Relaxed structures from a DFT study of these cases:
- a 2-atom Ti cluster on monolayer MoS2
- a single Ti adatom on monolayer MoS2
- a 3-atom Ti cluster on monolayer MoS2
- a 4-atom Ti cluster on monolayer MoS2
- a 5-atom Ti cluster on monolayer MoS2
- a 6-atom Ti cluster on monolayer MoS2

They can include metastable forms and reference structures, such as a clean host or a free molecule. Learned potentials proposed many of the starting structures, and made any amorphous part.

A slab (Mo16S32Ti, net moment 4 μB), relaxed in r2SCAN+rVV10:
49
Lattice="12.6896 0 0 6.3448 10.9895 0 0 0 21.6" pbc="T T F"
S 1.586 0.925 1.994
S 4.755 0.913 1.99
S 7.931 0.915 1.992
S 11.107 0.913 1.99
S 3.171 3.664 1.992
S 6.342 3.66 1.988
S 9.519 3.659 1.988
S 12.691 3.664 1.992
S 4.755 6.412 1.993
S 7.931 6.399 2.006
S 11.107 6.412 1.993
S 14.276 6.409 1.993
S 6.349 9.156 2.021
S 9.513 9.157 2.021
S 12.689 9.159 1.992
S 15.863 9.158 1.992
Mo 3.165 0.021 3.549
Mo 6.344 0 3.55
Mo 9.518 0 3.549
Mo 12.697 0.021 3.549
Mo 4.76 2.744 3.545
Mo 7.931 2.747 3.546
Mo 11.102 2.744 3.545
Mo 6.326 5.485 3.549
Mo 9.536 5.485 3.549
Mo 7.932 8.226 3.543
Mo 14.276 8.243 3.547
Mo 14.276 2.752 3.553
Mo 3.172 5.494 3.551
Mo 12.69 5.494 3.551
Mo 11.121 8.238 3.56
Mo 17.431 8.238 3.56
S 1.586 0.929 5.117
S 4.762 0.923 5.105
S 7.931 0.918 5.102
S 11.1 0.923 5.105
S 3.175 3.663 5.105
S 6.339 3.652 5.103
S 9.523 3.652 5.102
S 12.687 3.663 5.104
S 4.752 6.406 5.112
S 7.931 6.373 5.12
S 11.11 6.406 5.112
S 14.276 6.41 5.104
S 12.705 9.162 5.109
S 15.846 9.162 5.109
S 6.271 9.184 5.208
S 9.591 9.184 5.207
Ti 7.932 8.237 6.534

A slab (Mo16S32Ti, net moment 4 μB), relaxed in PBEsol:
49
Lattice="12.5632 0 0 6.2816 10.8801 0 0 0 21.3849" pbc="T T F"
S 1.57 0.915 1.955
S 4.713 0.908 1.952
S 7.852 0.906 1.957
S 10.991 0.908 1.952
S 3.138 3.629 1.96
S 6.28 3.622 1.952
S 9.424 3.622 1.952
S 12.566 3.629 1.961
S 4.705 6.345 1.956
S 7.852 6.338 1.967
S 10.999 6.345 1.956
S 14.134 6.344 1.962
S 6.278 9.068 1.972
S 9.426 9.068 1.972
S 12.566 9.068 1.953
S 15.701 9.068 1.953
Mo 3.143 0.016 3.515
Mo 6.28 -0.001 3.514
Mo 9.424 -0.001 3.514
Mo 12.561 0.016 3.515
Mo 1.57 2.721 3.523
Mo 4.713 2.718 3.514
Mo 7.852 2.721 3.513
Mo 10.991 2.718 3.514
Mo 3.142 5.44 3.523
Mo 6.271 5.43 3.515
Mo 9.434 5.43 3.515
Mo 12.562 5.44 3.523
Mo 7.852 8.153 3.496
Mo 11.008 8.157 3.518
Mo 14.134 8.163 3.515
Mo 17.26 8.157 3.518
S 1.57 0.907 5.08
S 4.716 0.913 5.076
S 7.852 0.907 5.071
S 10.988 0.913 5.076
S 3.145 3.625 5.077
S 6.278 3.618 5.075
S 9.426 3.618 5.075
S 12.56 3.625 5.077
S 4.713 6.348 5.08
S 7.852 6.298 5.118
S 10.991 6.348 5.08
S 14.134 6.35 5.077
S 6.236 9.093 5.136
S 9.468 9.093 5.136
S 12.573 9.07 5.078
S 15.694 9.07 5.078
Ti 7.852 8.151 6.463

A slab (Mo16S32Ti, net moment 4 μB), relaxed in rev-vdW-DF2:
49
Lattice="12.6803 0 0 6.3402 10.9815 0 0 0 21.5842" pbc="T T F"
S 1.585 0.922 1.978
S 4.757 0.916 1.976
S 7.925 0.915 1.981
S 11.094 0.916 1.976
S 3.168 3.662 1.982
S 6.34 3.657 1.975
S 9.511 3.657 1.976
S 12.682 3.662 1.982
S 4.75 6.405 1.978
S 7.925 6.399 1.993
S 11.1 6.405 1.978
S 14.265 6.404 1.983
S 6.336 9.153 1.998
S 9.514 9.153 1.998
S 12.682 9.152 1.976
S 15.849 9.152 1.976
Mo 3.171 0.018 3.548
Mo 12.679 0.018 3.549
Mo 4.757 2.743 3.546
Mo 7.925 2.747 3.547
Mo 11.093 2.743 3.546
Mo 6.328 5.481 3.548
Mo 9.523 5.481 3.548
Mo 7.925 8.23 3.53
Mo 14.265 8.239 3.546
Mo 12.679 10.98 3.547
Mo 15.852 10.98 3.547
Mo 1.585 2.747 3.553
Mo 3.17 5.49 3.553
Mo 12.68 5.491 3.553
Mo 11.111 8.232 3.551
Mo 17.42 8.231 3.551
S 1.585 0.92 5.121
S 4.76 0.922 5.118
S 7.925 0.915 5.113
S 11.09 0.922 5.118
S 3.173 3.659 5.117
S 6.336 3.651 5.117
S 9.514 3.651 5.117
S 12.678 3.659 5.117
S 4.754 6.405 5.122
S 11.097 6.405 5.122
S 14.265 6.409 5.117
S 12.691 9.153 5.119
S 15.84 9.153 5.119
S 7.925 6.355 5.169
S 6.296 9.177 5.181
S 9.555 9.177 5.181
Ti 7.925 8.228 6.53

A slab (Mo16S32Ti2, net moment 2 μB), relaxed in r2SCAN+rVV10:
50
Lattice="12.6896 0 0 6.3448 10.9895 0 0 0 21.6" pbc="T T F"
S 1.576 0.923 1.971
S 4.767 0.924 1.983
S 7.922 0.919 2
S 11.089 0.924 1.993
S 3.182 3.665 1.978
S 6.355 3.666 1.995
S 9.52 3.671 2.024
S 12.682 3.656 1.979
S 4.772 6.415 1.983
S 7.95 6.407 2.016
S 11.096 6.411 2.045
S 14.286 6.414 1.979
S 6.339 9.16 1.978
S 9.495 9.185 1.972
S 12.686 9.152 2.001
S 15.851 9.159 1.991
Mo 3.167 0.03 3.533
Mo 12.684 0.004 3.534
Mo 1.588 2.748 3.531
Mo 4.761 2.752 3.547
Mo 3.183 5.495 3.535
Mo 12.728 5.469 3.545
Mo 14.277 8.218 3.546
Mo 17.445 8.247 3.539
Mo 7.936 8.258 3.536
Mo 11.054 8.277 3.51
Mo 6.332 0.007 3.555
Mo 9.507 0 3.551
Mo 7.918 2.746 3.564
Mo 11.119 2.751 3.559
Mo 6.341 5.492 3.552
Mo 9.517 5.485 3.579
S 1.577 0.929 5.089
S 4.748 0.926 5.103
S 7.922 0.908 5.111
S 11.106 0.908 5.1
S 12.717 3.643 5.107
S 3.172 3.666 5.09
S 6.335 3.669 5.114
S 4.753 6.416 5.097
S 14.306 6.396 5.105
S 12.659 9.143 5.112
S 6.335 9.168 5.086
S 9.477 9.201 5.118
S 15.859 9.153 5.099
S 9.513 3.643 5.152
S 7.881 6.455 5.197
S 11.272 6.261 5.374
Ti 9.509 5.59 6.618
Ti 10.952 8.157 6.577

A slab (Mo16S32Ti2, net moment 6 μB), relaxed in r2SCAN+rVV10:
50
Lattice="12.6896 0 0 6.3448 10.9895 0 0 0 21.6" pbc="T T F"
S 1.591 0.916 1.987
S 4.766 0.901 2.029
S 7.922 0.901 2.02
S 11.095 0.918 1.987
S 3.168 3.657 1.987
S 6.336 3.654 1.982
S 9.513 3.656 1.975
S 12.689 3.67 1.991
S 4.749 6.405 1.976
S 7.918 6.401 1.963
S 11.108 6.402 1.984
S 14.27 6.417 1.997
S 6.328 9.165 1.966
S 9.482 9.171 1.976
S 15.852 9.165 1.989
S 12.678 9.162 2.07
Mo 12.685 0.001 3.535
Mo 14.271 2.746 3.544
Mo 7.93 2.762 3.543
Mo 11.099 2.751 3.542
Mo 3.17 5.491 3.542
Mo 6.338 5.491 3.534
Mo 9.502 5.488 3.526
Mo 4.758 8.242 3.531
Mo 7.901 8.23 3.52
Mo 11.035 8.236 3.504
Mo 6.354 0.012 3.59
Mo 4.756 2.757 3.552
Mo 12.699 5.499 3.553
Mo 14.313 8.237 3.578
Mo 9.507 10.976 3.555
Mo 15.876 10.982 3.562
S 1.57 0.916 5.094
S 11.119 0.922 5.102
S 7.972 0.956 5.15
S 3.164 3.669 5.101
S 6.343 3.674 5.101
S 9.517 3.675 5.095
S 12.686 3.661 5.099
S 4.76 6.409 5.088
S 7.92 6.406 5.082
S 11.08 6.414 5.109
S 14.293 6.39 5.115
S 9.46 9.146 5.121
S 6.335 9.154 5.085
S 15.909 9.155 5.115
S 4.717 0.952 5.185
S 12.942 9.138 5.429
Ti 6.334 0.065 6.638
Ti 11.116 8.315 6.554

A slab (Mo16S32Ti2), relaxed in r2SCAN+rVV10:
50
Lattice="12.6896 0 0 6.3448 10.9895 0 0 0 21.6" pbc="T T F"
S 4.749 0.914 1.93
S 3.141 3.592 1.866
S 6.359 3.653 1.913
S 7.97 6.412 1.925
S 4.828 6.456 1.857
S 6.344 9.17 1.95
S 1.567 0.911 1.953
S 7.954 0.906 1.956
S 11.088 0.921 1.986
S 9.541 3.66 1.954
S 12.696 3.7 1.988
S 11.138 6.409 2
S 14.27 6.434 1.963
S 9.524 9.152 1.957
S 12.648 9.165 1.965
S 15.865 9.171 1.956
Mo 3.251 5.465 3.336
Mo 3.163 0.004 3.503
Mo 6.337 0.045 3.498
Mo 7.937 2.748 3.496
Mo 14.274 2.748 3.501
Mo 4.743 2.758 3.465
Mo 11.113 2.761 3.532
Mo 6.368 5.494 3.453
Mo 9.508 5.481 3.511
Mo 4.762 8.235 3.485
Mo 7.929 8.24 3.499
Mo 11.085 8.245 3.533
Mo 14.28 8.261 3.501
Mo 15.855 10.975 3.542
Mo 19.03 10.987 3.521
Mo 12.745 5.535 3.569
S 4.736 0.962 5.046
S 3.148 3.74 5.009
S 6.334 3.671 5.019
S 4.766 6.372 5.014
S 7.911 6.404 5.045
S 1.586 0.922 5.063
S 7.925 0.943 5.065
S 11.107 0.918 5.085
S 9.504 3.652 5.07
S 12.733 3.689 5.09
S 11.061 6.363 5.09
S 6.337 9.143 5.056
S 15.866 9.066 5.133
S 9.488 9.17 5.066
S 12.679 9.255 5.064
Ti 15.065 6.636 5.53
Ti 12.815 7.279 6.304
S 14.205 6.221 7.679

A slab (Mo16S32Ti2, net moment 2 μB), relaxed in r2SCAN+rVV10:
50
Lattice="12.6896 0 0 6.3448 10.9895 0 0 0 21.6" pbc="T T F"
S 1.579 0.914 1.977
S 4.759 0.916 1.958
S 7.938 0.914 1.977
S 11.104 0.948 2.017
S 3.171 3.67 1.977
S 6.346 3.67 1.976
S 9.522 3.665 2.045
S 12.684 3.665 2.046
S 4.758 6.41 1.98
S 7.958 6.394 2.014
S 11.104 6.408 2.043
S 14.249 6.394 2.015
S 6.345 9.159 1.98
S 9.512 9.153 1.977
S 12.695 9.153 1.977
S 15.861 9.159 1.981
Mo 3.175 0.002 3.523
Mo 6.342 0.002 3.523
Mo 1.62 2.729 3.545
Mo 4.759 2.744 3.523
Mo 7.897 2.729 3.545
Mo 3.18 5.495 3.542
Mo 6.338 5.495 3.542
Mo 4.758 8.242 3.537
Mo 7.927 8.248 3.542
Mo 14.28 8.248 3.542
Mo 11.103 8.281 3.546
Mo 6.349 10.983 3.543
Mo 15.859 10.984 3.543
Mo 11.103 2.767 3.594
Mo 9.534 5.486 3.591
Mo 12.672 5.487 3.592
S 1.604 0.891 5.093
S 4.759 0.916 5.079
S 7.913 0.891 5.093
S 11.104 0.895 5.105
S 3.203 3.66 5.093
S 6.314 3.661 5.093
S 4.759 6.417 5.099
S 7.914 6.421 5.103
S 14.294 6.421 5.104
S 6.34 9.154 5.099
S 9.504 9.185 5.093
S 12.703 9.186 5.093
S 15.867 9.154 5.099
S 9.382 3.586 5.235
S 12.826 3.586 5.238
S 11.103 6.56 5.226
Ti 11.102 4.58 6.245
Ti 11.079 4.705 8.925

A slab (Mo16S32Ti2, net moment 2 μB), relaxed in PBEsol:
50
Lattice="12.5632 0 0 6.2816 10.8801 0 0 0 21.3849" pbc="T T F"
S 1.575 0.901 1.935
S 10.972 0.925 1.946
S 3.153 3.619 1.936
S 12.56 3.619 1.939
S 4.719 6.345 1.934
S 7.85 6.334 1.946
S 14.139 6.353 1.938
S 6.273 9.072 1.917
S 9.429 9.075 1.948
S 15.679 9.076 1.944
S 4.716 0.902 1.962
S 7.834 0.918 1.967
S 6.287 3.622 1.961
S 9.422 3.659 1.99
S 10.991 6.348 1.996
S 12.537 9.052 1.988
Mo 3.138 0.01 3.517
Mo 6.268 0.01 3.535
Mo 9.409 0.007 3.511
Mo 12.554 0.007 3.486
Mo 1.579 2.715 3.493
Mo 4.709 2.72 3.519
Mo 7.837 2.728 3.535
Mo 11.011 2.734 3.514
Mo 3.15 5.435 3.492
Mo 6.273 5.436 3.515
Mo 12.601 5.418 3.514
Mo 9.404 5.49 3.518
Mo 14.132 8.137 3.511
Mo 7.854 8.156 3.465
Mo 10.943 8.152 3.516
Mo 17.264 8.165 3.485
S 6.273 9.071 5.024
S 1.552 0.912 5.054
S 4.697 0.912 5.085
S 7.852 0.908 5.085
S 10.994 0.905 5.057
S 3.136 3.629 5.06
S 6.268 3.636 5.085
S 12.594 3.597 5.071
S 9.426 3.66 5.096
S 14.175 6.335 5.07
S 4.698 6.359 5.053
S 7.784 6.41 5.142
S 12.538 9.048 5.093
S 9.336 9.091 5.142
S 15.705 9.065 5.057
S 11.291 6.175 5.414
Ti 9.473 5.66 6.502
Ti 10.833 8.01 6.501

A slab (Mo16S32Ti2, net moment 2 μB), relaxed in rev-vdW-DF2:
50
Lattice="12.6803 0 0 6.3402 10.9815 0 0 0 21.5842" pbc="T T F"
S 6.333 9.155 1.943
S 1.587 0.911 1.956
S 4.76 0.912 1.979
S 7.908 0.925 1.986
S 11.076 0.933 1.969
S 3.18 3.654 1.956
S 6.346 3.657 1.98
S 9.511 3.69 2.012
S 12.676 3.657 1.965
S 4.761 6.406 1.955
S 7.922 6.397 1.971
S 11.093 6.409 2.031
S 14.267 6.411 1.965
S 12.657 9.136 2.01
S 9.513 9.161 1.971
S 15.826 9.159 1.968
Mo 3.167 0.014 3.543
Mo 9.498 0.007 3.542
Mo 12.671 0.007 3.518
Mo 1.594 2.74 3.524
Mo 4.752 2.747 3.545
Mo 11.114 2.758 3.547
Mo 3.18 5.485 3.524
Mo 6.327 5.486 3.543
Mo 7.928 8.234 3.502
Mo 11.044 8.238 3.549
Mo 14.265 8.213 3.545
Mo 17.425 8.241 3.518
Mo 6.327 0.011 3.562
Mo 7.909 2.752 3.563
Mo 9.487 5.535 3.553
Mo 12.719 5.468 3.556
S 1.569 0.921 5.094
S 4.742 0.924 5.121
S 7.923 0.916 5.124
S 11.096 0.913 5.1
S 12.714 3.623 5.115
S 3.168 3.662 5.099
S 6.325 3.667 5.122
S 9.51 3.686 5.141
S 4.743 6.417 5.094
S 14.315 6.396 5.114
S 12.658 9.137 5.136
S 6.329 9.158 5.067
S 15.852 9.151 5.099
S 7.855 6.462 5.185
S 9.429 9.183 5.181
S 11.402 6.224 5.489
Ti 9.555 5.714 6.57
Ti 10.927 8.082 6.565

A slab (Mo16S32Ti2, net moment 2 μB), relaxed in PBEsol:
50
Lattice="12.5632 0 0 6.2816 10.8801 0 0 0 21.3849" pbc="T T F"
S 1.56 0.904 1.934
S 4.711 0.905 1.911
S 7.863 0.904 1.934
S 3.138 3.637 1.932
S 6.285 3.637 1.932
S 4.711 6.347 1.946
S 6.282 9.068 1.947
S 9.416 9.058 1.934
S 12.57 9.058 1.935
S 15.703 9.068 1.947
S 10.993 0.948 1.99
S 9.436 3.632 2.01
S 12.55 3.632 2.01
S 7.884 6.327 1.984
S 10.993 6.335 2.007
S 14.101 6.327 1.985
Mo 3.144 0.001 3.48
Mo 6.278 0.001 3.48
Mo 1.605 2.702 3.501
Mo 4.711 2.715 3.478
Mo 7.817 2.702 3.502
Mo 3.147 5.439 3.508
Mo 6.275 5.439 3.508
Mo 4.711 8.161 3.507
Mo 7.85 8.165 3.51
Mo 10.992 8.198 3.506
Mo 14.136 8.165 3.51
Mo 6.286 10.876 3.511
Mo 15.7 10.876 3.511
Mo 10.993 2.743 3.58
Mo 9.436 5.431 3.574
Mo 12.549 5.43 3.575
S 4.711 0.907 5.039
S 1.594 0.883 5.058
S 7.829 0.883 5.058
S 10.993 0.882 5.086
S 3.175 3.62 5.056
S 6.247 3.62 5.056
S 4.711 6.351 5.069
S 7.829 6.36 5.084
S 14.157 6.36 5.084
S 6.278 9.064 5.07
S 9.411 9.098 5.059
S 12.574 9.098 5.059
S 15.708 9.064 5.07
S 9.275 3.549 5.182
S 12.712 3.548 5.183
S 10.992 6.5 5.171
Ti 10.993 4.534 6.245
Ti 10.991 4.573 8.674

A slab (Mo16S32Ti2, net moment 2 μB), relaxed in rev-vdW-DF2:
50
Lattice="12.6803 0 0 6.3402 10.9815 0 0 0 21.5842" pbc="T T F"
S 4.755 0.914 1.937
S 1.576 0.913 1.959
S 7.934 0.913 1.959
S 11.095 0.953 2.009
S 3.168 3.669 1.957
S 6.343 3.669 1.957
S 9.52 3.664 2.032
S 12.671 3.665 2.032
S 4.755 6.406 1.968
S 7.956 6.388 2.005
S 11.095 6.398 2.029
S 14.235 6.388 2.005
S 9.504 9.145 1.958
S 12.687 9.145 1.959
S 6.34 9.152 1.969
S 15.85 9.152 1.969
Mo 3.173 0.002 3.515
Mo 6.337 0.002 3.516
Mo 1.62 2.726 3.537
Mo 4.755 2.741 3.514
Mo 7.89 2.727 3.537
Mo 3.177 5.49 3.541
Mo 6.334 5.49 3.541
Mo 4.755 8.236 3.539
Mo 7.923 8.242 3.541
Mo 14.268 8.242 3.541
Mo 11.095 8.276 3.539
Mo 6.344 10.977 3.543
Mo 15.846 10.977 3.543
Mo 11.095 2.767 3.606
Mo 9.527 5.482 3.6
Mo 12.663 5.481 3.601
S 1.607 0.891 5.101
S 4.755 0.915 5.084
S 7.904 0.891 5.101
S 11.095 0.892 5.123
S 3.203 3.655 5.1
S 6.307 3.655 5.1
S 4.755 6.41 5.11
S 7.905 6.417 5.12
S 14.286 6.418 5.121
S 6.337 9.149 5.111
S 15.854 9.149 5.111
S 9.499 9.182 5.101
S 12.692 9.182 5.101
S 9.368 3.582 5.234
S 12.823 3.581 5.235
S 11.095 6.56 5.224
Ti 11.095 4.578 6.29
Ti 11.09 4.629 8.806

A slab (Mo16S32Ti3), relaxed in r2SCAN+rVV10:
51
Lattice="12.6896 0 0 6.3448 10.9895 0 0 0 21.6" pbc="T T F"
S 1.575 0.901 1.968
S 4.758 0.916 1.957
S 7.942 0.9 1.968
S 11.104 0.941 2.021
S 3.18 3.68 1.968
S 6.337 3.68 1.968
S 9.515 3.662 2.002
S 12.691 3.662 2.003
S 4.759 6.414 2.006
S 7.953 6.398 2.021
S 11.103 6.413 2.002
S 14.254 6.398 2.021
S 6.342 9.157 2.007
S 9.498 9.156 1.968
S 12.708 9.156 1.968
S 15.865 9.156 2.006
Mo 3.175 0.002 3.522
Mo 6.342 0.002 3.522
Mo 1.625 2.725 3.52
Mo 4.758 2.744 3.522
Mo 7.892 2.725 3.519
Mo 11.103 2.805 3.539
Mo 9.567 5.466 3.539
Mo 12.64 5.466 3.54
Mo 11.103 8.288 3.519
Mo 0.018 0.009 3.553
Mo 9.5 0.009 3.553
Mo 3.173 5.475 3.553
Mo 6.344 5.475 3.553
Mo 4.758 8.242 3.564
Mo 7.948 8.253 3.553
Mo 14.259 8.252 3.553
S 1.612 0.907 5.094
S 4.759 0.916 5.075
S 7.905 0.907 5.094
S 11.103 0.962 5.127
S 3.193 3.645 5.094
S 6.325 3.645 5.094
S 4.759 6.401 5.109
S 7.971 6.388 5.127
S 14.236 6.388 5.127
S 6.353 9.163 5.109
S 9.523 9.185 5.094
S 12.684 9.184 5.094
S 15.854 9.163 5.109
S 9.368 3.577 5.277
S 12.84 3.576 5.279
S 11.104 6.583 5.276
Ti 11.104 3.036 6.615
Ti 12.438 5.35 6.615
Ti 9.768 5.351 6.614

A slab (Mo16S32Ti3), relaxed in r2SCAN+rVV10:
51
Lattice="12.6896 0 0 6.3448 10.9895 0 0 0 21.6" pbc="T T F"
S 4.782 0.867 1.734
S 9.571 9.162 1.734
S 1.501 0.964 1.829
S 3.092 3.764 1.839
S 6.218 9.177 1.84
S 7.953 0.903 1.901
S 6.383 3.701 1.926
S 9.504 3.671 1.949
S 7.918 6.359 1.927
S 11.125 6.398 1.901
S 12.744 9.126 1.865
S 11.048 0.944 1.955
S 12.637 3.697 1.954
S 4.817 6.377 2.009
S 14.283 6.4 1.974
S 15.875 9.157 1.974
Mo 4.69 2.705 3.239
Mo 7.934 8.323 3.24
Mo 3.126 0.026 3.289
Mo 14.268 2.768 3.444
Mo 11.123 8.26 3.391
Mo 12.685 10.963 3.391
Mo 19.013 10.986 3.444
Mo 9.495 0.008 3.523
Mo 7.893 2.699 3.471
Mo 11.088 2.756 3.526
Mo 3.201 5.499 3.52
Mo 12.671 5.511 3.522
Mo 9.541 5.551 3.47
Mo 4.77 8.215 3.52
Mo 14.276 8.242 3.501
Mo 6.429 5.445 3.59
S 4.678 0.848 4.898
S 1.591 0.913 4.941
S 9.536 9.262 4.899
S 3.286 3.619 4.972
S 6.44 9.082 4.973
S 12.661 9.175 4.987
S 7.808 0.909 5.087
S 11.118 0.898 5.053
S 9.434 3.711 5.057
S 12.713 3.66 5.053
S 4.844 6.361 5.115
S 14.287 6.415 5.069
S 11.048 6.52 5.087
S 15.864 9.146 5.068
Ti 6.018 2.664 5.419
Ti 8.636 7.193 5.42
Ti 7.57 4.787 6.143
S 6.375 3.474 7.505
S 8.11 6.479 7.505

A slab (Mo16S32Ti3), relaxed in PBEsol:
51
Lattice="12.5632 0 0 6.2816 10.8801 0 0 0 21.3849" pbc="T T F"
S 1.558 0.891 1.929
S 4.711 0.907 1.919
S 7.864 0.891 1.929
S 3.149 3.645 1.929
S 6.274 3.645 1.929
S 9.403 9.064 1.928
S 12.583 9.064 1.928
S 10.993 0.933 1.984
S 9.427 3.629 1.967
S 12.559 3.629 1.967
S 4.711 6.35 1.97
S 7.875 6.333 1.983
S 10.993 6.342 1.967
S 14.111 6.333 1.984
S 6.279 9.065 1.97
S 15.707 9.065 1.97
Mo 0.017 0.011 3.518
Mo 3.143 0.002 3.487
Mo 6.279 0.002 3.487
Mo 9.406 0.011 3.518
Mo 1.607 2.699 3.483
Mo 4.711 2.717 3.487
Mo 7.815 2.699 3.483
Mo 10.993 2.772 3.513
Mo 3.14 5.42 3.518
Mo 6.283 5.42 3.518
Mo 9.467 5.414 3.513
Mo 12.518 5.414 3.513
Mo 4.711 8.16 3.529
Mo 7.87 8.169 3.518
Mo 10.993 8.203 3.483
Mo 14.116 8.169 3.518
S 4.711 0.907 5.044
S 1.595 0.902 5.063
S 7.827 0.902 5.063
S 10.993 0.948 5.098
S 3.157 3.608 5.063
S 6.265 3.608 5.063
S 4.711 6.335 5.075
S 7.888 6.326 5.098
S 14.098 6.326 5.098
S 6.291 9.072 5.075
S 9.43 9.091 5.063
S 12.555 9.091 5.063
S 15.694 9.072 5.075
S 9.27 3.538 5.226
S 12.716 3.538 5.227
S 10.993 6.523 5.226
Ti 10.993 3.001 6.56
Ti 9.666 5.299 6.56
Ti 12.319 5.299 6.561

A slab (Mo16S32Ti3), relaxed in rev-vdW-DF2:
51
Lattice="12.6803 0 0 6.3402 10.9815 0 0 0 21.5842" pbc="T T F"
S 4.755 0.915 1.94
S 1.573 0.901 1.951
S 7.937 0.901 1.951
S 11.095 0.941 2.007
S 3.176 3.678 1.951
S 6.334 3.677 1.951
S 9.513 3.662 1.993
S 12.678 3.662 1.993
S 4.755 6.408 1.991
S 7.948 6.393 2.007
S 11.095 6.403 1.993
S 14.243 6.393 2.007
S 9.492 9.148 1.951
S 12.698 9.148 1.951
S 6.338 9.15 1.991
S 15.852 9.15 1.991
Mo 0.018 0.01 3.55
Mo 3.173 0.002 3.517
Mo 6.337 0.002 3.517
Mo 9.492 0.01 3.55
Mo 1.623 2.723 3.518
Mo 4.755 2.742 3.517
Mo 7.887 2.723 3.518
Mo 11.095 2.798 3.547
Mo 3.17 5.47 3.55
Mo 6.34 5.47 3.55
Mo 9.556 5.464 3.547
Mo 12.634 5.464 3.547
Mo 7.943 8.246 3.55
Mo 14.248 8.246 3.55
Mo 11.095 8.28 3.517
Mo 4.755 8.236 3.559
S 1.612 0.906 5.104
S 4.755 0.915 5.084
S 7.899 0.906 5.104
S 11.095 0.953 5.14
S 3.191 3.642 5.104
S 6.319 3.642 5.104
S 4.755 6.396 5.117
S 7.958 6.387 5.14
S 14.233 6.387 5.14
S 6.348 9.156 5.117
S 9.516 9.179 5.104
S 12.675 9.179 5.104
S 15.842 9.156 5.117
S 9.36 3.574 5.278
S 12.831 3.573 5.279
S 11.095 6.58 5.278
Ti 11.095 3.034 6.629
Ti 9.761 5.346 6.628
Ti 12.43 5.346 6.629

A slab (Mo16S32Ti4, net moment 2 μB), relaxed in r2SCAN+rVV10:
52
Lattice="12.6896 0 0 6.3448 10.9895 0 0 0 21.6" pbc="T T F"
S 1.589 0.94 2.024
S 4.744 0.905 1.971
S 7.93 0.916 1.957
S 11.113 0.902 1.965
S 3.173 3.664 2.01
S 6.35 3.676 1.966
S 9.51 3.677 1.964
S 12.69 3.662 2.004
S 4.731 6.396 2.025
S 7.929 6.412 2.002
S 11.128 6.397 2.023
S 14.277 6.416 2.007
S 6.345 9.154 2.004
S 9.517 9.158 2.006
S 12.675 9.151 1.971
S 15.877 9.156 1.967
Mo 6.347 0.002 3.52
Mo 9.514 0.001 3.521
Mo 12.67 0.005 3.548
Mo 4.798 2.733 3.522
Mo 7.93 2.745 3.521
Mo 11.064 2.726 3.516
Mo 14.274 2.803 3.547
Mo 6.346 5.47 3.549
Mo 9.512 5.475 3.548
Mo 12.743 5.466 3.542
Mo 14.284 8.285 3.524
Mo 3.189 0.004 3.556
Mo 15.806 5.466 3.551
Mo 7.929 8.241 3.562
Mo 11.115 8.254 3.553
Mo 17.428 8.255 3.551
S 1.582 0.942 5.12
S 4.788 0.911 5.09
S 7.93 0.916 5.072
S 11.079 0.91 5.089
S 6.365 3.645 5.097
S 9.499 3.645 5.089
S 4.736 6.397 5.13
S 7.929 6.4 5.105
S 11.124 6.395 5.119
S 6.337 9.162 5.105
S 9.523 9.16 5.114
S 12.699 9.186 5.09
S 15.856 9.186 5.098
S 3.311 3.592 5.296
S 12.571 3.597 5.263
S 14.282 6.561 5.285
Ti 15.693 5.394 6.641
Ti 14.268 2.945 6.669
Ti 12.853 5.392 6.672
Ti 14.151 4.489 8.706

A slab (Mo16S32Ti4, net moment 4 μB), relaxed in r2SCAN+rVV10:
52
Lattice="12.6896 0 0 6.3448 10.9895 0 0 0 21.6" pbc="T T F"
S 1.579 0.894 1.981
S 4.759 0.915 1.961
S 7.938 0.902 1.962
S 11.104 0.921 1.998
S 3.188 3.68 1.982
S 6.34 3.68 1.975
S 9.506 3.68 1.996
S 12.702 3.656 1.988
S 4.769 6.411 2.008
S 7.956 6.396 2.041
S 11.083 6.412 1.996
S 14.271 6.408 1.998
S 6.349 9.148 2.008
S 9.5 9.153 1.975
S 12.705 9.159 1.962
S 15.87 9.154 1.997
Mo 6.345 0 3.523
Mo 9.499 0.009 3.542
Mo 1.629 2.723 3.51
Mo 4.768 2.738 3.53
Mo 7.899 2.722 3.521
Mo 11.09 2.783 3.511
Mo 12.652 5.489 3.511
Mo 11.11 8.283 3.521
Mo 14.259 8.254 3.542
Mo 9.53 10.985 3.53
Mo 0.004 0.002 3.551
Mo 3.173 5.491 3.551
Mo 6.345 5.471 3.566
Mo 9.568 5.466 3.562
Mo 4.761 8.241 3.562
Mo 7.951 8.254 3.566
S 1.604 0.886 5.146
S 4.765 0.912 5.084
S 7.911 0.903 5.092
S 11.102 0.951 5.124
S 6.335 3.637 5.103
S 12.719 3.646 5.145
S 3.207 3.663 5.146
S 4.758 6.407 5.113
S 7.968 6.389 5.145
S 14.244 6.395 5.124
S 6.347 9.16 5.113
S 9.535 9.178 5.103
S 12.691 9.183 5.092
S 15.85 9.165 5.1
S 9.363 3.555 5.305
S 11.12 6.598 5.303
Ti 14.235 2.77 6.633
Ti 11.149 2.978 6.614
Ti 12.511 5.343 6.613
Ti 9.757 5.357 6.628
